Relaxed surfaces of LiGa2 (P6222)

Miller indices refer to the conventional cell with roughly a = 4.8 Å, c = 7.5 Å. A slab's termination, or an adsorbate's site, needn't be the most stable one. Unless it was free, the lattice is the bulk crystal's, which may come from another functional.

A (0001) slab (12 Ga and 6 Li atoms), relaxed in r2SCAN with the first 6 atoms held:
18
Lattice="4.7184 0 0 -2.3592 4.0862 0 0 0 26.6226" pbc="T T F"
Ga 1.171 0.676 12.055
Li -1.18 2.043 12.055
Ga 1.189 3.41 12.055
Li 2.359 0 14.568
Ga 0 1.352 14.568
Ga 2.359 2.735 14.568
Li 2.359 0 6.847
Ga -0.022 1.352 7.127
Ga 2.381 2.734 7.127
Ga 3.53 0.687 9.545
Ga -1.171 3.399 9.545
Li 1.18 2.043 9.624
Li 1.18 2.043 16.998
Ga 3.529 0.686 17.077
Ga -1.17 3.4 17.077
Ga 1.182 0.657 19.495
Ga 1.177 3.429 19.495
Li -1.18 2.043 19.776

A (11-21) slab (30 Ga and 15 Li atoms), relaxed in r2SCAN with the first 9 atoms held:
45
Lattice="8.1724 0 0 4.0862 7.8981 0 0 0 23.8335" pbc="T T F"
Ga 3.41 1.343 11.533
Li 6.129 1.341 11.542
Ga 8.848 1.338 11.55
Ga 5.438 6.489 11.917
Li 8.172 6.489 11.917
Ga 10.907 6.489 11.917
Li 2.043 3.739 12.292
Ga 4.762 3.741 12.283
Ga 7.497 3.736 12.301
Li 6.502 3.272 6.948
Li 10.765 5.93 6.91
Li 3.644 0.411 7.191
Ga 0.757 0.706 7.214
Ga 9.52 3.348 7.306
Ga 6.397 0.555 7.523
Ga 5.601 6.072 7.48
Ga 8.068 5.483 7.71
Ga 3.937 3.912 7.865
Ga 5.007 2.007 9.152
Ga 7.7 2.065 9.334
Li 2.233 2.026 9.364
Ga 9.389 7.03 9.478
Li 4.02 7.187 9.516
Ga 6.731 7.174 9.692
Li 6.017 4.483 9.859
Ga 8.789 4.331 10.065
Ga 3.255 4.563 10.211
Ga 7.341 0.516 13.622
Ga 4.703 0.749 13.769
Li 1.931 0.596 13.975
Ga 6.731 5.804 14.141
Li 4.02 5.79 14.318
Ga 9.389 5.947 14.355
Ga 3.614 3.015 14.499
Li 6.32 3.054 14.47
Ga 9.093 3.072 14.682
Ga 8.023 1.167 15.969
Ga 8.068 7.495 16.123
Ga 10.483 4.524 16.31
Ga 5.601 6.906 16.354
Ga 5.434 1.732 16.527
Ga 4.843 4.373 16.62
Li 7.73 4.668 16.643
Li 2.416 1.807 16.886
Li 10.765 7.047 16.923

A (22-43) slab (60 Ga and 30 Li atoms), relaxed in r2SCAN with the first 36 atoms held:
90
Lattice="8.1724 0 0 4.0862 16.6538 0 0 0 23.6862" pbc="T T F"
Ga 3.41 4.044 10.25
Li 6.129 4.047 10.241
Ga 8.848 4.051 10.233
Li 4.086 6.823 10.241
Ga 6.821 6.823 10.241
Ga 9.524 6.823 10.241
Ga 3.41 9.602 10.233
Li 6.129 9.599 10.241
Ga 8.848 9.595 10.25
Ga 0.676 0.767 11.317
Ga 3.41 0.774 11.301
Li 6.129 0.77 11.309
Ga 4.762 11.877 11.301
Ga 7.497 11.869 11.317
Li 10.216 11.873 11.309
Ga 5.438 14.649 11.309
Li 8.172 14.649 11.309
Ga 10.907 14.649 11.309
Li 2.043 3.045 12.377
Ga 4.762 3.049 12.369
Ga 7.497 3.041 12.385
Ga 2.735 5.82 12.377
Ga 5.438 5.82 12.377
Li 8.172 5.82 12.377
Ga 4.762 8.592 12.385
Ga 7.497 8.6 12.369
Li 10.216 8.596 12.377
Li 6.129 10.87 13.445
Ga 8.848 10.874 13.437
Li 4.086 13.646 13.445
Ga 6.821 13.646 13.445
Ga 9.524 13.646 13.445
Li 6.129 16.422 13.445
Ga 11.583 16.425 13.437
Ga 3.41 10.867 13.453
Ga 8.848 16.418 13.453
Li 3.34 0.711 6.711
Ga 0.299 0.765 6.838
Li 6.205 2.926 6.888
Li 11.201 14.081 7.086
Ga 8.25 14.605 7.056
Ga 5.698 15.175 7.073
Ga 6.051 0.071 7.212
Ga 0.824 3.267 7.341
Li 10.274 10.414 7.486
Ga 3.471 3.381 7.66
Ga 3.54 7.992 7.701
Li 8.814 7.947 7.845
Ga 4.916 5.426 7.925
Ga 7.54 5.421 7.898
Li 2.142 5.625 7.899
Ga 6.168 7.838 7.921
Ga 4.864 10.257 7.96
Ga 7.548 10.395 8.094
Li 6.045 12.862 8.715
Ga 8.901 12.616 8.828
Ga 4.815 1.616 9.052
Ga 3.401 12.194 9.08
Li 2.023 1.698 9.187
Ga 7.518 1.798 9.224
Li 4.097 15.768 9.167
Ga 9.537 15.342 9.286
Ga 6.9 15.712 9.302
Ga 6.905 4.756 14.383
Ga 1.368 5.121 14.4
Ga 3.438 2.014 14.462
Li 6.116 2.114 14.498
Li 4.101 4.698 14.521
Ga 0.737 2.199 14.637
Ga 3.403 8.269 14.601
Ga 8.904 7.848 14.857
Li 6.049 7.599 14.972
Ga 7.553 10.071 15.591
Ga 4.872 10.196 15.724
Li 8.834 12.512 15.845
Ga 6.187 12.614 15.768
Li 10.334 14.833 15.788
Ga 4.937 15.03 15.756
Ga 7.561 15.032 15.784
Ga 7.576 0.426 16.024
Ga 3.558 12.463 15.98
Li 10.28 10.047 16.195
Ga 4.925 0.536 16.335
Ga 1.978 3.739 16.474
Ga 5.708 5.281 16.614
Ga 8.259 5.861 16.631
Li 3.037 6.386 16.6
Li 2.133 0.879 16.793
Ga 4.398 3.037 16.847
Li 7.442 3.097 16.976

A (11-23) slab (42 Ga and 21 Li atoms), relaxed in r2SCAN with the first 21 atoms held:
63
Lattice="8.1724 0 0 4.0862 10.3395 0 0 0 26.112" pbc="T T F"
Li 4.086 5.495 11.336
Ga 6.821 5.495 11.336
Ga 9.524 5.495 11.336
Li 2.043 1.241 12.196
Ga 4.762 1.247 12.19
Ga 7.497 1.235 12.203
Ga 3.41 8.14 12.19
Li 6.129 8.134 12.196
Ga 8.848 8.128 12.203
Ga 2.735 3.88 13.056
Ga 5.438 3.88 13.056
Li 8.172 3.88 13.056
Ga 4.762 6.513 13.922
Ga 7.497 6.525 13.909
Li 10.216 6.519 13.916
Ga 4.762 9.972 13.909
Ga 7.497 9.959 13.922
Li 10.216 9.966 13.916
Ga 1.352 2.265 14.776
Li 4.086 2.265 14.776
Ga 6.821 2.265 14.776
Li 5.188 8.683 7.218
Li 6.637 3.168 7.401
Ga 10.675 8.806 7.567
Ga 8.113 8.945 7.554
Li 2.539 0.763 7.959
Ga 3.979 3.124 8.12
Ga 1.181 2.99 8.205
Ga 7.889 0.734 8.262
Li 2.584 5.461 8.348
Ga 5.214 0.841 8.373
Ga 8.026 5.132 8.921
Ga 5.355 5.223 8.923
Ga 6.64 7.571 9.277
Ga 3.953 7.524 9.503
Li 9.304 7.473 9.614
Ga 5.106 9.855 10.179
Li 6.089 2.879 10.322
Ga 7.767 9.81 10.391
Ga 3.313 2.677 10.517
Li 10.486 9.878 10.453
Ga 8.871 2.881 10.73
Ga 8.871 4.879 15.382
Ga 3.313 5.083 15.595
Li 6.4 8.221 15.659
Ga 3.681 8.289 15.721
Li 6.089 4.881 15.79
Ga 9.192 8.245 15.933
Li 1.132 0.287 16.498
Ga 3.953 0.236 16.609
Ga 6.64 0.189 16.835
Ga 5.355 2.537 17.189
Ga 8.026 2.628 17.191
Ga 5.214 6.919 17.739
Li 2.584 2.299 17.764
Ga 7.889 7.026 17.85
Ga 9.354 4.77 17.907
Ga 3.979 4.636 17.992
Li 10.712 6.997 18.153
Ga 6.589 9.294 18.545
Ga 4.027 9.154 18.558
Li 6.637 4.592 18.711
Li 9.274 9.416 18.894
